Relaxed structures from a DFT study of these cases:
- a 2-atom W cluster on bare GaN(10-10)
- a single W adatom on bare GaN(10-10)
- a 3-atom W cluster on bare GaN(10-10)
- a 4-atom W cluster on bare GaN(10-10)
- a 5-atom W cluster on bare GaN(10-10)
- a 6-atom W cluster on bare GaN(10-10)

They can include metastable forms and reference structures, such as a clean host or a free molecule. Learned potentials proposed many of the starting structures, and made any amorphous part.

A slab (Ga48N48W, net moment 2 μB), relaxed in r2SCAN+rVV10 with the first 48 atoms held:
97
Lattice="10.8451 0 0 -4.9375 9.0948 0 0 0 27.6" pbc="T T F"
N 8.517 0.959 2
N 0.464 2.475 2
N 3.256 3.991 2
N 6.048 5.507 2
N -2.005 7.022 2
N 0.787 8.538 2
Ga 1.319 0.9 2.248
Ga 4.111 2.416 2.248
Ga 6.903 3.932 2.248
Ga -1.15 5.448 2.248
Ga 1.642 6.964 2.248
Ga 4.434 8.479 2.248
Ga 6.825 0.746 2.797
Ga -1.228 2.262 2.797
Ga 1.564 3.778 2.797
Ga 4.356 5.293 2.797
Ga -3.697 6.809 2.797
Ga -0.904 8.325 2.797
N 3.105 0.939 2.882
N 5.898 2.455 2.882
N -2.156 3.97 2.882
N 0.637 5.486 2.882
N 3.429 7.002 2.882
N -4.624 8.518 2.882
N 7.118 0.207 4.729
N -0.935 1.723 4.729
N 1.857 3.238 4.729
N 4.649 4.754 4.729
N -3.404 6.27 4.729
N -0.612 7.786 4.729
Ga -0.011 0.02 4.779
Ga 2.781 1.536 4.779
Ga 5.573 3.052 4.779
Ga -2.48 4.567 4.779
Ga 0.312 6.083 4.779
Ga 3.105 7.599 4.779
N 1.699 0.199 5.649
Ga 8.215 1.514 5.622
N 4.491 1.715 5.649
Ga 0.162 3.03 5.622
N 7.284 3.231 5.649
Ga 2.955 4.546 5.622
N -0.77 4.747 5.649
Ga 5.747 6.062 5.622
N 2.023 6.263 5.649
Ga -2.306 7.578 5.622
N 4.815 7.778 5.649
Ga 0.486 9.093 5.622
Ga 1.41 0.762 7.525
N 8.512 0.97 7.468
Ga 4.171 2.263 7.48
N 0.446 2.466 7.501
Ga 6.998 3.797 7.48
N 3.247 3.979 7.474
Ga -1.085 5.296 7.525
N 6.063 5.507 7.474
Ga 1.693 6.833 7.494
N -1.987 7.033 7.501
Ga 4.516 8.365 7.494
N 0.78 8.548 7.468
N 5.886 2.475 8.348
Ga 4.318 5.364 8.277
N 3.411 7.034 8.33
Ga 6.825 0.746 8.405
Ga 9.57 2.258 8.419
Ga 1.537 3.797 8.359
N 0.617 5.503 8.404
Ga -3.698 6.842 8.36
Ga -0.876 8.363 8.419
N -4.628 8.544 8.404
N 3.12 0.978 8.454
N 8.648 3.979 8.455
Ga 5.503 3.18 10.058
N 7.16 0.128 10.154
N 4.601 4.841 10.163
Ga 3.135 7.544 10.231
Ga 0.044 0.006 10.326
N 9.889 1.679 10.297
N 1.874 3.202 10.27
Ga 0.294 6.029 10.325
N -3.383 6.236 10.27
N -0.564 7.779 10.297
Ga 2.838 1.5 10.373
Ga 8.364 4.5 10.373
Ga 0.074 3.132 10.909
Ga 2.847 4.705 10.887
Ga 5.672 6.238 10.887
Ga -2.343 7.707 10.909
N 2 6.292 11.109
N 4.802 7.813 11.109
N 1.738 0.195 11.152
N -0.787 4.712 11.152
N 4.495 1.997 11.269
N 7.045 3.381 11.269
Ga 8.309 1.181 11.391
Ga 0.715 8.832 11.392
W 6.089 2.1 12.31

A slab (Ga48N48W), relaxed in PBEsol with the first 48 atoms held:
97
Lattice="10.8451 0 0 -4.9375 9.0948 0 0 0 27.6" pbc="T T F"
N 8.517 0.959 2
N 0.464 2.475 2
N 3.256 3.991 2
N 6.048 5.507 2
N -2.005 7.022 2
N 0.787 8.538 2
Ga 1.319 0.9 2.248
Ga 4.111 2.416 2.248
Ga 6.903 3.932 2.248
Ga -1.15 5.448 2.248
Ga 1.642 6.964 2.248
Ga 4.434 8.479 2.248
Ga 6.825 0.746 2.797
Ga -1.228 2.262 2.797
Ga 1.564 3.778 2.797
Ga 4.356 5.293 2.797
Ga -3.697 6.809 2.797
Ga -0.904 8.325 2.797
N 3.105 0.939 2.882
N 5.898 2.455 2.882
N -2.156 3.97 2.882
N 0.637 5.486 2.882
N 3.429 7.002 2.882
N -4.624 8.518 2.882
N 7.118 0.207 4.729
N -0.935 1.723 4.729
N 1.857 3.238 4.729
N 4.649 4.754 4.729
N -3.404 6.27 4.729
N -0.612 7.786 4.729
Ga -0.011 0.02 4.779
Ga 2.781 1.536 4.779
Ga 5.573 3.052 4.779
Ga -2.48 4.567 4.779
Ga 0.312 6.083 4.779
Ga 3.105 7.599 4.779
N 1.699 0.199 5.649
Ga 8.215 1.514 5.622
N 4.491 1.715 5.649
Ga 0.162 3.03 5.622
N 7.284 3.231 5.649
Ga 2.955 4.546 5.622
N -0.77 4.747 5.649
Ga 5.747 6.062 5.622
N 2.023 6.263 5.649
Ga -2.306 7.578 5.622
N 4.815 7.778 5.649
Ga 0.486 9.093 5.622
Ga 1.407 0.766 7.532
N 8.511 0.974 7.47
Ga 4.17 2.264 7.483
N 0.443 2.471 7.505
Ga 6.998 3.799 7.483
N 3.245 3.977 7.475
Ga -1.086 5.301 7.532
N 6.066 5.508 7.475
Ga 1.691 6.835 7.5
N -1.991 7.038 7.505
Ga 4.515 8.368 7.5
N 0.778 8.551 7.47
Ga 4.315 5.369 8.271
N 3.411 7.035 8.331
Ga 6.833 0.732 8.417
Ga 9.571 2.257 8.432
N 5.89 2.467 8.367
Ga 1.534 3.807 8.371
N 0.612 5.514 8.421
Ga -3.705 6.851 8.372
Ga -0.875 8.361 8.433
N -4.634 8.554 8.421
N 3.122 0.982 8.468
N 8.644 3.98 8.467
Ga 5.488 3.208 10.049
N 7.186 0.081 10.15
N 4.591 4.861 10.144
Ga 3.154 7.508 10.249
N 9.86 1.681 10.319
N 1.852 3.209 10.273
N -3.376 6.257 10.274
N -0.55 7.805 10.319
Ga 0.028 0.006 10.355
Ga 2.819 1.521 10.375
Ga 8.358 4.527 10.374
Ga 0.303 6.043 10.355
Ga 0.051 3.141 10.912
Ga 2.86 4.68 10.934
Ga 5.685 6.215 10.934
Ga -2.339 7.731 10.912
N 2.009 6.276 11.148
N 4.811 7.797 11.148
N 1.733 0.214 11.178
N -0.801 4.726 11.178
Ga 8.24 1.194 11.399
N 4.426 2.145 11.358
N 6.961 3.513 11.354
Ga 0.74 8.899 11.398
W 6.042 2.188 12.3

A slab (Ga48N48W), relaxed in rev-vdW-DF2 with the first 48 atoms held:
97
Lattice="10.8451 0 0 -4.9375 9.0948 0 0 0 27.6" pbc="T T F"
N 8.517 0.959 2
N 0.464 2.475 2
N 3.256 3.991 2
N 6.048 5.507 2
N -2.005 7.022 2
N 0.787 8.538 2
Ga 1.319 0.9 2.248
Ga 4.111 2.416 2.248
Ga 6.903 3.932 2.248
Ga -1.15 5.448 2.248
Ga 1.642 6.964 2.248
Ga 4.434 8.479 2.248
Ga 6.825 0.746 2.797
Ga -1.228 2.262 2.797
Ga 1.564 3.778 2.797
Ga 4.356 5.293 2.797
Ga -3.697 6.809 2.797
Ga -0.904 8.325 2.797
N 3.105 0.939 2.882
N 5.898 2.455 2.882
N -2.156 3.97 2.882
N 0.637 5.486 2.882
N 3.429 7.002 2.882
N -4.624 8.518 2.882
N 7.118 0.207 4.729
N -0.935 1.723 4.729
N 1.857 3.238 4.729
N 4.649 4.754 4.729
N -3.404 6.27 4.729
N -0.612 7.786 4.729
Ga -0.011 0.02 4.779
Ga 2.781 1.536 4.779
Ga 5.573 3.052 4.779
Ga -2.48 4.567 4.779
Ga 0.312 6.083 4.779
Ga 3.105 7.599 4.779
N 1.699 0.199 5.649
Ga 8.215 1.514 5.622
N 4.491 1.715 5.649
Ga 0.162 3.03 5.622
N 7.284 3.231 5.649
Ga 2.955 4.546 5.622
N -0.77 4.747 5.649
Ga 5.747 6.062 5.622
N 2.023 6.263 5.649
Ga -2.306 7.578 5.622
N 4.815 7.778 5.649
Ga 0.486 9.093 5.622
N 8.509 0.974 7.487
Ga 4.173 2.258 7.5
N 0.444 2.471 7.519
Ga 7.001 3.794 7.5
N 3.246 3.976 7.488
N 6.066 5.507 7.488
Ga 1.693 6.831 7.517
N -1.991 7.037 7.519
Ga 4.518 8.364 7.517
N 0.779 8.552 7.487
Ga 1.409 0.762 7.55
Ga -1.083 5.297 7.55
Ga 4.318 5.364 8.307
N 5.893 2.463 8.401
Ga 1.539 3.801 8.405
Ga -3.703 6.843 8.406
N 3.41 7.035 8.367
Ga 6.837 0.723 8.461
N 3.123 0.98 8.504
Ga 9.575 2.251 8.466
N 8.645 3.978 8.503
N 0.613 5.512 8.457
Ga -0.872 8.354 8.467
N -4.633 8.551 8.457
Ga 5.495 3.196 10.093
N 7.18 0.091 10.216
N 4.594 4.855 10.188
N 1.855 3.207 10.319
N -3.377 6.254 10.319
Ga 3.154 7.508 10.297
Ga 2.82 1.513 10.424
N 9.864 1.678 10.364
Ga 8.363 4.522 10.424
Ga 0.306 6.034 10.404
N -0.55 7.8 10.364
Ga -4.904 9.094 10.404
Ga 0.059 3.128 10.999
Ga 2.872 4.668 11.027
Ga 5.689 6.199 11.027
Ga -2.333 7.717 10.999
N 2.011 6.276 11.218
N 4.81 7.796 11.218
N 1.735 0.212 11.255
N -0.8 4.724 11.255
N 4.43 2.143 11.425
N 6.96 3.511 11.423
Ga 8.263 1.18 11.495
Ga 0.74 8.872 11.495
W 6.036 2.197 12.385

A slab (Ga48N48W2), relaxed in r2SCAN+rVV10 with the first 48 atoms held:
98
Lattice="10.8451 0 0 -4.9375 9.0948 0 0 0 27.6" pbc="T T F"
N 8.517 0.959 2
N 0.464 2.475 2
N 3.256 3.991 2
N 6.048 5.507 2
N -2.005 7.022 2
N 0.787 8.538 2
Ga 1.319 0.9 2.248
Ga 4.111 2.416 2.248
Ga 6.903 3.932 2.248
Ga -1.15 5.448 2.248
Ga 1.642 6.964 2.248
Ga 4.434 8.479 2.248
Ga 6.825 0.746 2.797
Ga -1.228 2.262 2.797
Ga 1.564 3.778 2.797
Ga 4.356 5.293 2.797
Ga -3.697 6.809 2.797
Ga -0.904 8.325 2.797
N 3.105 0.939 2.882
N 5.898 2.455 2.882
N -2.156 3.97 2.882
N 0.637 5.486 2.882
N 3.429 7.002 2.882
N -4.624 8.518 2.882
N 7.118 0.207 4.729
N -0.935 1.723 4.729
N 1.857 3.238 4.729
N 4.649 4.754 4.729
N -3.404 6.27 4.729
N -0.612 7.786 4.729
Ga -0.011 0.02 4.779
Ga 2.781 1.536 4.779
Ga 5.573 3.052 4.779
Ga -2.48 4.567 4.779
Ga 0.312 6.083 4.779
Ga 3.105 7.599 4.779
N 1.699 0.199 5.649
Ga 8.215 1.514 5.622
N 4.491 1.715 5.649
Ga 0.162 3.03 5.622
N 7.284 3.231 5.649
Ga 2.955 4.546 5.622
N -0.77 4.747 5.649
Ga 5.747 6.062 5.622
N 2.023 6.263 5.649
Ga -2.306 7.578 5.622
N 4.815 7.778 5.649
Ga 0.486 9.093 5.622
Ga 1.393 0.747 7.509
N 8.502 0.952 7.489
Ga 4.199 2.27 7.509
N 0.458 2.467 7.479
Ga 6.982 3.791 7.514
N 3.266 3.991 7.479
Ga -1.088 5.32 7.486
N 6.062 5.516 7.489
Ga 1.716 6.841 7.486
N -2.004 7.026 7.465
Ga 4.51 8.337 7.514
N 0.784 8.54 7.465
Ga 1.566 3.775 8.331
Ga 6.775 0.762 8.395
N 3.079 0.988 8.384
Ga 9.6 2.272 8.351
N 5.888 2.49 8.412
N -2.143 3.999 8.427
Ga 4.357 5.314 8.351
N 0.639 5.482 8.372
Ga -3.683 6.86 8.395
N 3.398 7.007 8.427
Ga -0.937 8.384 8.371
N 6.196 8.545 8.412
N -0.618 7.798 10.143
N 1.882 3.192 10.244
Ga 0.285 6.133 10.154
N 7.115 0.186 10.252
Ga 2.849 1.41 10.34
N -0.913 1.696 10.265
Ga 8.306 4.543 10.297
N 4.659 4.721 10.265
N -3.385 6.261 10.252
Ga 3.158 7.636 10.297
Ga 5.582 2.955 10.358
Ga -4.872 9.055 10.359
Ga 8.127 1.635 10.876
Ga 0.137 3.099 10.903
Ga 2.911 4.605 10.904
Ga 5.694 6.202 10.877
N 1.727 0.163 11.154
N 4.507 1.672 11.153
N 7.294 3.227 11.159
N -0.733 4.751 11.197
N 1.999 6.234 11.197
N 4.813 7.768 11.159
Ga -2.266 7.636 11.304
Ga 0.416 9.091 11.304
W -0.893 5.936 12.788
W 1.094 7.014 12.788

A slab (Ga48N48W2, net moment 2 μB), relaxed in r2SCAN+rVV10 with the first 48 atoms held:
98
Lattice="10.8451 0 0 -4.9375 9.0948 0 0 0 27.6" pbc="T T F"
N 8.517 0.959 2
N 0.464 2.475 2
N 3.256 3.991 2
N 6.048 5.507 2
N -2.005 7.022 2
N 0.787 8.538 2
Ga 1.319 0.9 2.248
Ga 4.111 2.416 2.248
Ga 6.903 3.932 2.248
Ga -1.15 5.448 2.248
Ga 1.642 6.964 2.248
Ga 4.434 8.479 2.248
Ga 6.825 0.746 2.797
Ga -1.228 2.262 2.797
Ga 1.564 3.778 2.797
Ga 4.356 5.293 2.797
Ga -3.697 6.809 2.797
Ga -0.904 8.325 2.797
N 3.105 0.939 2.882
N 5.898 2.455 2.882
N -2.156 3.97 2.882
N 0.637 5.486 2.882
N 3.429 7.002 2.882
N -4.624 8.518 2.882
N 7.118 0.207 4.729
N -0.935 1.723 4.729
N 1.857 3.238 4.729
N 4.649 4.754 4.729
N -3.404 6.27 4.729
N -0.612 7.786 4.729
Ga -0.011 0.02 4.779
Ga 2.781 1.536 4.779
Ga 5.573 3.052 4.779
Ga -2.48 4.567 4.779
Ga 0.312 6.083 4.779
Ga 3.105 7.599 4.779
N 1.699 0.199 5.649
Ga 8.215 1.514 5.622
N 4.491 1.715 5.649
Ga 0.162 3.03 5.622
N 7.284 3.231 5.649
Ga 2.955 4.546 5.622
N -0.77 4.747 5.649
Ga 5.747 6.062 5.622
N 2.023 6.263 5.649
Ga -2.306 7.578 5.622
N 4.815 7.778 5.649
Ga 0.486 9.093 5.622
Ga 1.404 0.765 7.525
N 8.524 0.965 7.468
Ga 4.167 2.264 7.479
N 0.446 2.47 7.502
Ga 7 3.804 7.48
N 3.246 3.982 7.477
Ga -1.078 5.296 7.524
N 6.057 5.509 7.478
Ga 1.703 6.826 7.502
N -1.994 7.028 7.494
Ga 4.518 8.352 7.503
N 0.782 8.541 7.471
N 5.893 2.464 8.317
Ga 4.321 5.352 8.304
Ga 6.835 0.748 8.378
N 3.111 0.978 8.447
Ga 9.572 2.265 8.419
Ga 1.537 3.801 8.364
N 8.655 3.986 8.444
N 0.617 5.509 8.413
Ga -3.705 6.847 8.358
N 3.411 7.034 8.362
Ga -0.894 8.363 8.392
N -4.63 8.549 8.409
Ga 5.545 3.079 10.067
N 7.155 0.168 10.171
N 4.632 4.761 10.18
N 9.891 1.685 10.304
N 1.877 3.201 10.275
Ga 0.314 6.047 10.346
N -3.386 6.246 10.261
Ga 3.118 7.564 10.283
N -0.585 7.781 10.283
Ga -4.91 9.094 10.339
Ga 2.83 1.505 10.38
Ga 8.377 4.528 10.361
Ga 0.078 3.145 10.911
Ga 2.867 4.697 10.88
Ga 5.667 6.201 10.881
Ga -2.368 7.716 10.903
N -0.777 4.728 11.148
N 2.02 6.271 11.116
N 4.811 7.781 11.106
Ga 0.556 9.083 11.141
N 1.723 0.203 11.159
N 4.578 1.78 11.178
N 7.138 3.316 11.177
Ga 8.277 1.317 11.361
W 6.179 2.212 12.471
W 6.083 2.888 14.626

A slab (Ga48N48W2), relaxed in r2SCAN+rVV10 with the first 48 atoms held:
98
Lattice="10.8451 0 0 -4.9375 9.0948 0 0 0 27.6" pbc="T T F"
N 8.517 0.959 2
N 0.464 2.475 2
N 3.256 3.991 2
N 6.048 5.507 2
N -2.005 7.022 2
N 0.787 8.538 2
Ga 1.319 0.9 2.248
Ga 4.111 2.416 2.248
Ga 6.903 3.932 2.248
Ga -1.15 5.448 2.248
Ga 1.642 6.964 2.248
Ga 4.434 8.479 2.248
Ga 6.825 0.746 2.797
Ga -1.228 2.262 2.797
Ga 1.564 3.778 2.797
Ga 4.356 5.293 2.797
Ga -3.697 6.809 2.797
Ga -0.904 8.325 2.797
N 3.105 0.939 2.882
N 5.898 2.455 2.882
N -2.156 3.97 2.882
N 0.637 5.486 2.882
N 3.429 7.002 2.882
N -4.624 8.518 2.882
N 7.118 0.207 4.729
N -0.935 1.723 4.729
N 1.857 3.238 4.729
N 4.649 4.754 4.729
N -3.404 6.27 4.729
N -0.612 7.786 4.729
Ga -0.011 0.02 4.779
Ga 2.781 1.536 4.779
Ga 5.573 3.052 4.779
Ga -2.48 4.567 4.779
Ga 0.312 6.083 4.779
Ga 3.105 7.599 4.779
N 1.699 0.199 5.649
Ga 8.215 1.514 5.622
N 4.491 1.715 5.649
Ga 0.162 3.03 5.622
N 7.284 3.231 5.649
Ga 2.955 4.546 5.622
N -0.77 4.747 5.649
Ga 5.747 6.062 5.622
N 2.023 6.263 5.649
Ga -2.306 7.578 5.622
N 4.815 7.778 5.649
Ga 0.486 9.093 5.622
Ga 1.395 0.75 7.496
N 8.497 0.951 7.49
Ga 4.195 2.271 7.496
N 0.46 2.46 7.472
Ga 6.966 3.784 7.512
N 3.27 3.986 7.472
Ga -1.097 5.319 7.489
N 6.066 5.519 7.49
Ga 1.72 6.849 7.489
N -2.002 7.04 7.478
Ga 4.524 8.346 7.512
N 0.771 8.545 7.478
Ga 9.591 2.284 8.344
Ga 1.537 3.828 8.296
Ga 4.352 5.328 8.344
N 0.624 5.509 8.323
Ga 6.779 0.743 8.408
N 3.093 0.962 8.401
N 8.671 3.985 8.384
Ga -3.669 6.847 8.408
N 3.427 7.025 8.384
Ga -0.909 8.333 8.44
N 5.86 2.47 8.45
N -4.617 8.557 8.45
Ga 2.738 1.617 10.181
N 9.89 1.718 10.248
N 1.812 3.322 10.177
N 4.663 4.768 10.248
Ga 0.358 6 10.207
N -0.562 7.693 10.214
Ga 10.826 0.011 10.341
N 7.122 0.14 10.256
Ga 5.585 3.054 10.341
Ga 8.35 4.487 10.293
N -3.35 6.23 10.256
Ga 3.181 7.568 10.292
Ga 8.099 1.613 10.889
Ga 0.061 3.185 10.912
Ga 2.88 4.716 10.912
Ga 5.728 6.213 10.889
N -0.804 4.788 11.109
N 2.007 6.314 11.109
N 1.601 0.539 11.247
N 4.26 1.983 11.247
N 7.265 3.204 11.162
N 4.848 7.779 11.162
Ga -2.03 7.181 11.392
Ga 0.669 8.645 11.392
W 2.3 0.023 12.891
W 4.312 1.115 12.891

A slab (Ga48N48W2), relaxed in PBEsol with the first 48 atoms held:
98
Lattice="10.8451 0 0 -4.9375 9.0948 0 0 0 27.6" pbc="T T F"
N 8.517 0.959 2
N 0.464 2.475 2
N 3.256 3.991 2
N 6.048 5.507 2
N -2.005 7.022 2
N 0.787 8.538 2
Ga 1.319 0.9 2.248
Ga 4.111 2.416 2.248
Ga 6.903 3.932 2.248
Ga -1.15 5.448 2.248
Ga 1.642 6.964 2.248
Ga 4.434 8.479 2.248
Ga 6.825 0.746 2.797
Ga -1.228 2.262 2.797
Ga 1.564 3.778 2.797
Ga 4.356 5.293 2.797
Ga -3.697 6.809 2.797
Ga -0.904 8.325 2.797
N 3.105 0.939 2.882
N 5.898 2.455 2.882
N -2.156 3.97 2.882
N 0.637 5.486 2.882
N 3.429 7.002 2.882
N -4.624 8.518 2.882
N 7.118 0.207 4.729
N -0.935 1.723 4.729
N 1.857 3.238 4.729
N 4.649 4.754 4.729
N -3.404 6.27 4.729
N -0.612 7.786 4.729
Ga -0.011 0.02 4.779
Ga 2.781 1.536 4.779
Ga 5.573 3.052 4.779
Ga -2.48 4.567 4.779
Ga 0.312 6.083 4.779
Ga 3.105 7.599 4.779
N 1.699 0.199 5.649
Ga 8.215 1.514 5.622
N 4.491 1.715 5.649
Ga 0.162 3.03 5.622
N 7.284 3.231 5.649
Ga 2.955 4.546 5.622
N -0.77 4.747 5.649
Ga 5.747 6.062 5.622
N 2.023 6.263 5.649
Ga -2.306 7.578 5.622
N 4.815 7.778 5.649
Ga 0.486 9.093 5.622
Ga 1.391 0.749 7.511
N 8.503 0.953 7.494
Ga 4.199 2.273 7.511
N 0.457 2.467 7.482
Ga 6.983 3.791 7.52
N 3.266 3.993 7.482
Ga -1.086 5.318 7.491
N 6.061 5.515 7.494
Ga 1.716 6.839 7.491
N -2.006 7.025 7.466
Ga 4.509 8.335 7.52
N 0.786 8.54 7.466
Ga 1.566 3.774 8.344
Ga 6.777 0.761 8.403
N 3.078 0.989 8.387
Ga 9.603 2.272 8.364
N 5.888 2.489 8.421
N -2.142 4 8.44
Ga 4.355 5.311 8.364
N 0.639 5.482 8.381
Ga -3.683 6.857 8.403
N 3.397 7.007 8.441
Ga -0.938 8.387 8.366
N 6.197 8.544 8.421
N -0.622 7.805 10.138
N 1.888 3.181 10.248
Ga 0.283 6.138 10.168
N 7.112 0.181 10.266
Ga 2.853 1.405 10.346
N -0.909 1.693 10.278
Ga 8.307 4.539 10.315
N 4.66 4.716 10.278
N -3.379 6.261 10.265
Ga 3.16 7.632 10.316
Ga 5.584 2.951 10.369
Ga -4.87 9.052 10.369
Ga 8.128 1.636 10.883
Ga 0.15 3.088 10.94
Ga 2.913 4.588 10.94
Ga 5.693 6.201 10.883
N 1.728 0.162 11.174
N 4.507 1.67 11.174
N 7.292 3.226 11.182
N -0.724 4.752 11.227
N 1.993 6.227 11.228
N 4.815 7.768 11.182
Ga -2.257 7.633 11.302
Ga 0.413 9.082 11.302
W -0.88 5.94 12.786
W 1.081 7.004 12.787

A slab (Ga48N48W2), relaxed in rev-vdW-DF2 with the first 48 atoms held:
98
Lattice="10.8451 0 0 -4.9375 9.0948 0 0 0 27.6" pbc="T T F"
N 8.517 0.959 2
N 0.464 2.475 2
N 3.256 3.991 2
N 6.048 5.507 2
N -2.005 7.022 2
N 0.787 8.538 2
Ga 1.319 0.9 2.248
Ga 4.111 2.416 2.248
Ga 6.903 3.932 2.248
Ga -1.15 5.448 2.248
Ga 1.642 6.964 2.248
Ga 4.434 8.479 2.248
Ga 6.825 0.746 2.797
Ga -1.228 2.262 2.797
Ga 1.564 3.778 2.797
Ga 4.356 5.293 2.797
Ga -3.697 6.809 2.797
Ga -0.904 8.325 2.797
N 3.105 0.939 2.882
N 5.898 2.455 2.882
N -2.156 3.97 2.882
N 0.637 5.486 2.882
N 3.429 7.002 2.882
N -4.624 8.518 2.882
N 7.118 0.207 4.729
N -0.935 1.723 4.729
N 1.857 3.238 4.729
N 4.649 4.754 4.729
N -3.404 6.27 4.729
N -0.612 7.786 4.729
Ga -0.011 0.02 4.779
Ga 2.781 1.536 4.779
Ga 5.573 3.052 4.779
Ga -2.48 4.567 4.779
Ga 0.312 6.083 4.779
Ga 3.105 7.599 4.779
N 1.699 0.199 5.649
Ga 8.215 1.514 5.622
N 4.491 1.715 5.649
Ga 0.162 3.03 5.622
N 7.284 3.231 5.649
Ga 2.955 4.546 5.622
N -0.77 4.747 5.649
Ga 5.747 6.062 5.622
N 2.023 6.263 5.649
Ga -2.306 7.578 5.622
N 4.815 7.778 5.649
Ga 0.486 9.093 5.622
Ga 1.394 0.745 7.53
N 8.503 0.955 7.509
Ga 4.2 2.269 7.53
N 0.457 2.468 7.495
Ga 6.984 3.788 7.538
N 3.266 3.992 7.495
Ga -1.085 5.315 7.508
N 6.059 5.516 7.509
Ga 1.718 6.837 7.508
N -2.006 7.027 7.483
Ga 4.511 8.333 7.538
N 0.784 8.541 7.483
Ga 6.781 0.758 8.438
N 3.079 0.987 8.425
Ga 9.607 2.27 8.399
Ga 1.569 3.769 8.379
Ga 4.355 5.307 8.399
N 0.639 5.481 8.411
Ga -3.683 6.852 8.438
Ga -0.934 8.379 8.409
N 5.888 2.49 8.459
N -2.143 4.001 8.476
N 3.396 7.008 8.476
N 6.196 8.545 8.459
Ga 0.289 6.127 10.209
N -0.62 7.801 10.199
N 7.108 0.18 10.314
N -0.91 1.695 10.323
N 1.886 3.185 10.289
N 4.658 4.718 10.323
N -3.376 6.264 10.314
Ga 2.851 1.408 10.395
Ga 5.585 2.953 10.421
Ga 8.314 4.537 10.365
Ga 3.158 7.625 10.365
Ga -4.872 9.051 10.421
Ga 8.132 1.627 10.97
Ga 0.161 3.07 11.044
Ga 2.922 4.569 11.044
Ga 5.698 6.194 10.97
N 1.724 0.171 11.248
N 4.502 1.679 11.248
N 7.294 3.231 11.256
N -0.718 4.76 11.301
N 1.983 6.226 11.301
N 4.809 7.77 11.256
Ga -2.26 7.63 11.386
Ga 0.417 9.083 11.386
W -0.879 5.926 12.885
W 1.093 6.997 12.885

A slab (Ga48N48W2, net moment 2 μB), relaxed in PBEsol with the first 48 atoms held:
98
Lattice="10.8451 0 0 -4.9375 9.0948 0 0 0 27.6" pbc="T T F"
N 8.517 0.959 2
N 0.464 2.475 2
N 3.256 3.991 2
N 6.048 5.507 2
N -2.005 7.022 2
N 0.787 8.538 2
Ga 1.319 0.9 2.248
Ga 4.111 2.416 2.248
Ga 6.903 3.932 2.248
Ga -1.15 5.448 2.248
Ga 1.642 6.964 2.248
Ga 4.434 8.479 2.248
Ga 6.825 0.746 2.797
Ga -1.228 2.262 2.797
Ga 1.564 3.778 2.797
Ga 4.356 5.293 2.797
Ga -3.697 6.809 2.797
Ga -0.904 8.325 2.797
N 3.105 0.939 2.882
N 5.898 2.455 2.882
N -2.156 3.97 2.882
N 0.637 5.486 2.882
N 3.429 7.002 2.882
N -4.624 8.518 2.882
N 7.118 0.207 4.729
N -0.935 1.723 4.729
N 1.857 3.238 4.729
N 4.649 4.754 4.729
N -3.404 6.27 4.729
N -0.612 7.786 4.729
Ga -0.011 0.02 4.779
Ga 2.781 1.536 4.779
Ga 5.573 3.052 4.779
Ga -2.48 4.567 4.779
Ga 0.312 6.083 4.779
Ga 3.105 7.599 4.779
N 1.699 0.199 5.649
Ga 8.215 1.514 5.622
N 4.491 1.715 5.649
Ga 0.162 3.03 5.622
N 7.284 3.231 5.649
Ga 2.955 4.546 5.622
N -0.77 4.747 5.649
Ga 5.747 6.062 5.622
N 2.023 6.263 5.649
Ga -2.306 7.578 5.622
N 4.815 7.778 5.649
Ga 0.486 9.093 5.622
Ga 1.406 0.761 7.529
N 8.523 0.966 7.469
Ga 4.168 2.265 7.487
N 0.448 2.469 7.504
Ga 6.999 3.802 7.487
N 3.246 3.982 7.481
Ga -1.081 5.298 7.529
N 6.061 5.51 7.481
Ga 1.703 6.824 7.505
N -1.991 7.032 7.503
Ga 4.518 8.352 7.505
N 0.778 8.537 7.469
N 5.891 2.467 8.337
Ga 4.326 5.349 8.31
Ga 6.826 0.746 8.37
Ga 9.575 2.269 8.415
Ga 1.536 3.802 8.369
N 0.615 5.511 8.422
Ga -3.702 6.846 8.369
N 3.413 7.03 8.367
Ga -0.888 8.364 8.414
N -4.633 8.55 8.422
N 3.111 0.976 8.457
N 8.655 3.986 8.457
Ga 5.556 3.083 10.102
N 7.146 0.155 10.151
N 4.642 4.766 10.193
N 9.884 1.692 10.315
N 1.874 3.199 10.278
N -3.381 6.235 10.277
Ga 3.124 7.562 10.284
N -0.573 7.79 10.314
Ga 0.018 0 10.356
Ga 2.824 1.497 10.385
Ga 8.374 4.511 10.385
Ga 0.313 6.048 10.356
Ga 0.077 3.157 10.912
Ga 2.867 4.698 10.879
Ga 5.667 6.216 10.879
Ga -2.368 7.719 10.912
N 2.02 6.276 11.135
N 4.805 7.787 11.134
N 1.713 0.202 11.178
N 4.534 1.823 11.216
N 7.165 3.265 11.221
N -0.779 4.736 11.177
Ga 0.595 9.037 11.241
Ga 8.206 1.385 11.254
W 6.094 2.101 12.488
W 6.15 1.992 14.732
